Relaxed structures: Pnma Na2S5(110) on Fd-3m Si(110)

2 cells of Na2S5(110) on 9 of Si(110), with [001] along [1-10]; the film is strained by +0.4% and +0.2% in the plane and −0.1% along its normal. The learned potential PET-MAD placed the film on the substrate, for up to three pairs of terminations. DFT then relaxed up to 6 Å on each side of the interface, with the rest of the substrate held and the rest of the film rigid, and the same atoms of each slab alone.

The interface (18 H, 48 Na, 120 S and 216 Si atoms), relaxed in r2SCAN+rVV10:
402
Lattice="11.5209 0 0 0 16.293 0 0 0 57.6" pbc="T T F"
H 0.008 2.223 6.686
H 3.848 2.223 6.686
H 7.689 2.223 6.686
H 1.932 4.58 6.686
H 5.772 4.58 6.686
H 9.612 4.58 6.686
H 0.008 7.654 6.686
H 3.848 7.654 6.686
H 7.689 7.654 6.686
H 1.932 10.011 6.686
H 5.772 10.011 6.686
H 9.612 10.011 6.686
H 0.008 13.085 6.686
H 3.848 13.085 6.686
H 7.689 13.085 6.686
H 1.932 15.443 6.686
H 5.772 15.443 6.686
H 9.612 15.443 6.686
Si 1.928 0.02 7.901
Si 5.768 0.02 7.901
Si 9.608 0.02 7.901
Si 0.008 1.355 7.902
Si 3.849 1.355 7.902
Si 7.689 1.355 7.902
Si 1.928 5.451 7.901
Si 5.768 5.451 7.901
Si 9.608 5.451 7.901
Si 0.008 6.786 7.902
Si 3.849 6.786 7.902
Si 7.689 6.786 7.902
Si 1.928 10.882 7.901
Si 5.768 10.882 7.901
Si 9.608 10.882 7.901
Si 0.008 12.217 7.902
Si 3.849 12.217 7.902
Si 7.689 12.217 7.902
Si 0.006 2.723 9.802
Si 3.846 2.723 9.802
Si 7.686 2.723 9.802
Si 1.927 4.077 9.8
Si 5.767 4.077 9.8
Si 9.607 4.077 9.8
Si 0.006 8.154 9.802
Si 3.846 8.154 9.802
Si 7.686 8.154 9.802
Si 1.927 9.508 9.8
Si 5.767 9.508 9.8
Si 9.607 9.508 9.8
Si 0.006 13.585 9.802
Si 3.846 13.585 9.802
Si 7.686 13.585 9.802
Si 1.927 14.939 9.8
Si 5.767 14.939 9.8
Si 9.607 14.939 9.8
Si 1.922 0.004 11.716
Si 5.763 0.004 11.716
Si 9.603 0.004 11.716
Si 0.004 1.359 11.714
Si 3.844 1.359 11.714
Si 7.684 1.359 11.714
Si 1.922 5.435 11.716
Si 5.763 5.435 11.716
Si 9.603 5.435 11.716
Si 0.004 6.79 11.714
Si 3.844 6.79 11.714
Si 7.684 6.79 11.714
Si 1.922 10.866 11.716
Si 5.763 10.866 11.716
Si 9.603 10.866 11.716
Si 0.004 12.221 11.714
Si 3.844 12.221 11.714
Si 7.684 12.221 11.714
Si 0 2.716 13.629
Si 3.84 2.716 13.629
Si 7.681 2.716 13.629
Si 1.92 4.073 13.629
Si 5.76 4.073 13.629
Si 9.601 4.073 13.629
Si 0 8.146 13.629
Si 3.84 8.146 13.629
Si 7.681 8.146 13.629
Si 1.92 9.504 13.629
Si 5.76 9.504 13.629
Si 9.601 9.504 13.629
Si 0 13.578 13.629
Si 3.84 13.578 13.629
Si 7.681 13.578 13.629
Si 1.92 14.935 13.629
Si 5.76 14.935 13.629
Si 9.601 14.935 13.629
Si 1.92 0 15.549
Si 5.76 0 15.549
Si 9.601 0 15.549
Si 0 1.358 15.549
Si 3.84 1.358 15.549
Si 7.681 1.358 15.549
Si 1.92 5.431 15.549
Si 5.76 5.431 15.549
Si 9.601 5.431 15.549
Si 0 6.789 15.549
Si 3.84 6.789 15.549
Si 7.681 6.789 15.549
Si 1.92 10.862 15.549
Si 5.76 10.862 15.549
Si 9.601 10.862 15.549
Si 0 12.22 15.549
Si 3.84 12.22 15.549
Si 7.681 12.22 15.549
Si 0 2.716 17.469
Si 3.84 2.716 17.469
Si 7.681 2.716 17.469
Si 1.92 4.073 17.469
Si 5.76 4.073 17.469
Si 9.601 4.073 17.469
Si 0 8.146 17.469
Si 3.84 8.146 17.469
Si 7.681 8.146 17.469
Si 1.92 9.504 17.469
Si 5.76 9.504 17.469
Si 9.601 9.504 17.469
Si 0 13.578 17.469
Si 3.84 13.578 17.469
Si 7.681 13.578 17.469
Si 1.92 14.935 17.469
Si 5.76 14.935 17.469
Si 9.601 14.935 17.469
Si 1.92 0 19.389
Si 5.76 0 19.389
Si 9.601 0 19.389
Si 0 1.358 19.389
Si 3.84 1.358 19.389
Si 7.681 1.358 19.389
Si 1.92 5.431 19.389
Si 5.76 5.431 19.389
Si 9.601 5.431 19.389
Si 0 6.789 19.389
Si 3.84 6.789 19.389
Si 7.681 6.789 19.389
Si 1.92 10.862 19.389
Si 5.76 10.862 19.389
Si 9.601 10.862 19.389
Si 0 12.22 19.389
Si 3.84 12.22 19.389
Si 7.681 12.22 19.389
Si 0 2.716 21.309
Si 3.84 2.716 21.309
Si 7.681 2.716 21.309
Si 1.92 4.073 21.309
Si 5.76 4.073 21.309
Si 9.601 4.073 21.309
Si 0 8.146 21.309
Si 3.84 8.146 21.309
Si 7.681 8.146 21.309
Si 1.92 9.504 21.309
Si 5.76 9.504 21.309
Si 9.601 9.504 21.309
Si 0 13.578 21.309
Si 3.84 13.578 21.309
Si 7.681 13.578 21.309
Si 1.92 14.935 21.309
Si 5.76 14.935 21.309
Si 9.601 14.935 21.309
Si 1.92 0 23.23
Si 5.76 0 23.23
Si 9.601 0 23.23
Si 0 1.358 23.23
Si 3.84 1.358 23.23
Si 7.681 1.358 23.23
Si 1.92 5.431 23.23
Si 5.76 5.431 23.23
Si 9.601 5.431 23.23
Si 0 6.789 23.23
Si 3.84 6.789 23.23
Si 7.681 6.789 23.23
Si 1.92 10.862 23.23
Si 5.76 10.862 23.23
Si 9.601 10.862 23.23
Si 0 12.22 23.23
Si 3.84 12.22 23.23
Si 7.681 12.22 23.23
Si 3.853 2.74 25.142
Si 0.005 2.777 25.085
Si 7.672 2.783 25.105
Si 3.864 13.572 25.116
Si 7.663 13.552 25.123
Si 11.495 13.562 25.136
Si 1.918 14.842 25.05
Si 5.783 14.917 25.138
Si 9.584 14.88 25.084
Si 1.929 4.117 25.186
Si 5.752 4.13 25.199
Si 9.6 4.134 25.205
Si 3.842 8.125 25.207
Si 7.692 8.127 25.201
Si 11.502 8.13 25.243
Si 1.896 9.512 25.181
Si 5.762 9.501 25.179
Si 9.596 9.551 25.211
Si 0.078 1.272 26.847
Si 9.644 0.003 26.911
Si 3.922 1.146 26.905
Si 7.73 1.33 26.917
Si 1.955 16.186 26.905
Si 1.793 11.028 27.02
Si 3.799 12.235 27.043
Si 5.721 10.887 27.106
Si 9.586 10.96 27.14
Si 7.626 12.266 27.09
Si 5.878 16.143 27.135
Si 1.947 5.417 27.17
Si 5.811 5.439 27.192
Si 9.598 5.426 27.213
Si 3.832 6.822 27.208
Si 7.695 6.872 27.225
Si 11.412 12.452 27.185
Si 11.507 6.801 27.277
Si 3.873 2.718 28.534
Si 3.817 13.917 28.637
Si 7.402 14.043 28.605
Si 0.256 2.571 28.714
Si 8.047 2.428 28.943
Si 5.96 3.694 28.901
Si 1.842 9.594 28.867
Si 1.81 14.995 28.939
Si 11.306 8.47 29.043
Si 5.694 9.466 28.967
Si 9.307 15.278 28.988
Si 9.89 3.912 29.059
Si 2.068 3.965 29.067
Si 3.726 8.173 29.164
Si 7.691 8.22 29.168
Si 9.402 9.855 29.179
Si 11.303 13.797 29.234
Si 5.576 15.213 29.378
S 1.39 11.411 30.041
S 8.572 0.706 30.288
S 2.263 0.322 30.364
S 0.345 1.133 30.386
Na 1.59 6.354 30.355
S 5.001 10.812 30.678
S 10.444 4.767 30.896
S 5.999 4.283 31.002
Na 8.295 6.222 31.186
S 11.072 8.314 31.295
S 4.4 5.529 31.611
S 5.165 7.426 31.627
Na 5.983 0.844 31.832
Na 8.506 9.287 32.056
S 0.921 11.186 32.085
Na 2.905 9.082 32.216
S 6.287 11.07 32.291
S 7.256 12.956 32.296
S 1.778 13.079 32.643
S 0.839 7.308 32.68
Na 10.855 1.056 32.819
Na 0.898 4.456 33.031
S 8.892 2.936 33.139
S 6.696 7.372 33.078
S 3.254 2.587 33.203
S 10.384 14.754 33.156
S 4.738 15.084 33.239
Na 6.623 4.601 33.688
S 6.395 14.059 33.846
Na 9.586 12.305 34.035
S 0.528 13.911 34.035
S 7.471 1.767 34.121
Na 4.108 12.346 34.11
S 1.645 1.712 34.167
S 10.031 3.922 34.603
S 4.184 3.719 34.667
S 3.314 5.607 34.699
S 9.509 9.611 34.688
S 9.184 5.779 34.832
S 3.801 9.625 34.794
Na 2.709 15.637 35.336
Na 8.469 15.634 35.348
Na 11.458 7.568 35.361
Na 5.555 7.502 35.514
S 7.939 9.416 36.028
S 1.798 5.541 36.087
S 7.559 5.541 36.087
S 2.172 9.411 36.054
S 1.179 11.229 36.154
S 6.94 11.229 36.154
S 4.97 0.905 36.611
S 10.73 0.905 36.611
S 3.712 13.347 36.705
S 9.472 13.347 36.705
Na 1.561 2.779 36.758
Na 7.322 2.779 36.758
Na 4.446 10.547 37.441
Na 10.207 10.547 37.441
S 0.831 16.28 37.488
S 6.591 16.28 37.488
S 2.09 12.428 37.578
S 7.85 12.428 37.578
S 4.058 2.1 38.039
S 9.819 2.1 38.039
S 4.986 3.968 38.133
S 10.746 3.968 38.133
S 4.677 7.778 38.102
S 10.437 7.778 38.102
Na 2.742 5.782 38.77
Na 8.502 5.782 38.77
Na 5.62 13.931 38.77
Na 11.38 13.931 38.77
S 0.812 3.775 39.434
S 6.572 3.775 39.434
S 0.502 7.595 39.405
S 6.262 7.595 39.405
S 1.419 9.465 39.497
S 7.18 9.465 39.497
S 3.379 15.434 39.954
S 9.139 15.434 39.954
Na 1.039 1.013 40.102
Na 6.799 1.013 40.102
S 4.659 11.59 40.057
S 10.419 11.59 40.057
Na 3.917 8.777 40.785
Na 9.678 8.777 40.785
S 1.772 14.496 40.835
S 7.532 14.496 40.835
S 0.504 10.646 40.931
S 6.265 10.646 40.931
S 4.307 0.325 41.382
S 10.067 0.325 41.382
S 3.382 2.193 41.475
S 9.142 2.193 41.475
S 3.688 6.008 41.454
S 9.448 6.008 41.454
Na 5.624 4.013 42.112
Na 11.385 4.013 42.112
Na 2.74 12.155 42.122
Na 8.5 12.155 42.122
S 1.798 2.005 42.778
S 7.559 2.005 42.778
S 2.102 5.824 42.76
S 7.862 5.824 42.76
S 1.179 7.693 42.845
S 6.94 7.693 42.845
S 4.97 13.663 43.302
S 10.73 13.663 43.302
S 3.712 9.811 43.396
S 9.472 9.811 43.396
Na 1.561 15.536 43.449
Na 7.322 15.536 43.449
Na 4.446 7.011 44.133
Na 10.207 7.011 44.133
S 0.831 12.745 44.179
S 6.591 12.745 44.179
S 2.09 8.892 44.269
S 7.85 8.892 44.269
S 4.058 14.858 44.73
S 9.819 14.858 44.73
S 4.986 0.432 44.824
S 10.746 0.432 44.824
S 4.677 4.242 44.793
S 10.437 4.242 44.793
Na 2.756 2.257 45.462
Na 8.517 2.257 45.462
Na 5.61 10.463 45.455
Na 11.371 10.463 45.455
S 0.862 0.232 46.058
S 6.622 0.232 46.058
S 0.522 4.095 46.08
S 6.283 4.095 46.08
S 1.451 5.957 46.162
S 7.211 5.957 46.162
S 4.714 8.088 46.703
S 10.474 8.088 46.703
S 3.389 11.987 46.733
S 9.15 11.987 46.733
Na 1.058 13.777 46.927
Na 6.818 13.777 46.927
Na 3.953 5.327 47.434
Na 9.713 5.327 47.434
S 1.756 11.028 47.518
S 7.516 11.028 47.518
S 0.535 7.133 47.613
S 6.296 7.133 47.613
S 4.285 13.167 48.193
S 10.045 13.167 48.193
S 3.405 15.075 48.184
S 9.166 15.075 48.184
S 3.596 2.581 48.26
S 9.357 2.581 48.26
Na 5.642 0.583 48.591
Na 11.403 0.583 48.591
Na 2.787 8.755 48.583
Na 8.548 8.755 48.583
S 1.854 15.103 49.489
S 7.614 15.103 49.489
S 2.017 2.448 49.596
S 7.777 2.448 49.596
S 1.059 4.327 49.589
S 6.819 4.327 49.589
S 3.583 6.518 50.037
S 9.344 6.518 50.037
Na 4.224 3.946 50.622
Na 9.985 3.946 50.622
S 1.953 5.64 50.934
S 7.713 5.64 50.934

The strained slab of Pnma Na2S5(110) alone (48 Na and 120 S atoms), relaxed in r2SCAN+rVV10:
168
Lattice="11.5209 0 0 0 16.293 0 0 0 34.56" pbc="T T F"
S 4.836 4.311 6.768
S 10.597 4.311 6.769
Na 1.368 5.981 7.067
Na 7.128 5.981 7.067
S 0.688 3.409 7.689
S 6.447 3.409 7.689
S 3.929 5.581 8.13
S 9.688 5.581 8.13
S 4.874 7.455 8.127
S 10.634 7.454 8.128
S 4.717 11.076 8.221
S 10.477 11.076 8.221
Na 5.662 1.131 9.141
Na 11.422 1.131 9.141
Na 2.724 9.373 9.138
Na 8.485 9.373 9.139
S 0.709 7.32 9.453
S 6.468 7.319 9.452
S 1.386 13.016 9.54
S 7.146 13.016 9.54
S 0.479 11.13 9.581
S 6.24 11.13 9.581
S 3.393 2.787 10.109
S 9.153 2.787 10.109
S 4.61 15.165 10.205
S 10.371 15.165 10.206
Na 1.049 4.574 10.286
Na 6.81 4.574 10.286
Na 3.906 12.402 10.787
Na 9.666 12.402 10.787
S 1.824 1.813 11.031
S 7.585 1.813 11.031
S 0.486 14.196 11.002
S 6.247 14.197 11.002
S 4.327 3.947 11.556
S 10.087 3.947 11.556
S 3.386 5.798 11.634
S 9.147 5.798 11.634
S 3.702 9.633 11.682
S 9.462 9.633 11.682
Na 5.631 7.655 12.27
Na 11.391 7.655 12.27
Na 2.715 15.708 12.265
Na 8.475 15.708 12.265
S 1.785 5.641 12.934
S 7.545 5.641 12.934
S 2.091 9.47 12.973
S 7.851 9.47 12.973
S 1.166 11.329 13.001
S 6.927 11.329 13.001
S 4.956 1.005 13.458
S 10.717 1.005 13.458
Na 1.548 2.878 13.605
Na 7.308 2.878 13.605
S 3.698 13.447 13.553
S 9.459 13.447 13.553
S 0.817 0.087 14.335
S 6.578 0.087 14.335
Na 4.433 10.646 14.289
Na 10.193 10.646 14.289
S 2.076 12.527 14.425
S 7.837 12.527 14.425
S 4.045 2.2 14.886
S 9.805 2.2 14.886
S 4.663 7.878 14.949
S 10.424 7.878 14.949
S 4.972 4.068 14.98
S 10.733 4.068 14.98
Na 2.728 5.881 15.617
Na 8.489 5.881 15.617
Na 5.606 14.031 15.617
Na 11.367 14.031 15.617
S 0.798 3.875 16.281
S 6.559 3.875 16.281
S 0.488 7.694 16.252
S 6.249 7.694 16.252
S 1.406 9.565 16.344
S 7.166 9.565 16.344
S 3.365 15.533 16.801
S 9.126 15.533 16.801
Na 1.025 1.112 16.949
Na 6.786 1.112 16.949
S 4.645 11.69 16.904
S 10.406 11.69 16.904
Na 3.904 8.877 17.632
Na 9.664 8.877 17.632
S 1.758 14.596 17.682
S 7.519 14.596 17.682
S 0.491 10.746 17.778
S 6.251 10.746 17.778
S 4.293 0.425 18.229
S 10.054 0.425 18.229
S 3.368 2.293 18.322
S 9.129 2.293 18.322
S 3.675 6.108 18.301
S 9.435 6.108 18.301
Na 5.611 4.112 18.959
Na 11.371 4.112 18.959
Na 2.726 12.254 18.969
Na 8.487 12.254 18.969
S 1.785 2.105 19.625
S 7.545 2.105 19.625
S 2.088 5.924 19.607
S 7.848 5.924 19.607
S 1.166 7.793 19.692
S 6.927 7.793 19.692
S 4.956 13.762 20.149
S 10.717 13.762 20.149
S 3.698 9.911 20.244
S 9.459 9.911 20.244
Na 1.548 15.636 20.296
Na 7.308 15.636 20.296
Na 4.433 7.111 20.98
Na 10.193 7.111 20.98
S 0.817 12.845 21.026
S 6.578 12.845 21.026
S 2.076 8.992 21.116
S 7.837 8.992 21.116
S 4.663 4.342 21.64
S 10.424 4.342 21.64
S 4.045 14.957 21.577
S 9.805 14.957 21.577
S 4.972 0.532 21.671
S 10.733 0.532 21.671
Na 2.743 2.357 22.309
Na 8.503 2.357 22.309
Na 5.597 10.563 22.302
Na 11.357 10.563 22.302
S 0.848 0.331 22.905
S 6.609 0.331 22.905
S 0.509 4.194 22.927
S 6.269 4.194 22.927
S 1.437 6.057 23.009
S 7.198 6.057 23.009
S 4.7 8.188 23.55
S 10.461 8.188 23.55
S 3.376 12.087 23.58
S 9.136 12.087 23.58
Na 1.044 13.877 23.774
Na 6.805 13.877 23.774
Na 3.939 5.426 24.281
Na 9.7 5.426 24.281
S 1.742 11.128 24.365
S 7.503 11.128 24.365
S 0.521 7.232 24.46
S 6.282 7.232 24.46
S 4.271 13.267 25.04
S 10.031 13.267 25.04
S 3.392 15.175 25.031
S 9.152 15.175 25.031
S 3.583 2.681 25.107
S 9.343 2.681 25.107
Na 5.629 0.683 25.438
Na 11.389 0.683 25.438
Na 2.774 8.855 25.43
Na 8.534 8.855 25.43
S 1.84 15.203 26.336
S 7.601 15.203 26.336
S 2.003 2.547 26.443
S 7.764 2.547 26.443
S 1.045 4.427 26.436
S 6.806 4.427 26.436
S 3.57 6.618 26.884
S 9.33 6.618 26.884
Na 4.21 4.045 27.469
Na 9.971 4.045 27.469
S 1.939 5.74 27.782
S 7.7 5.74 27.782
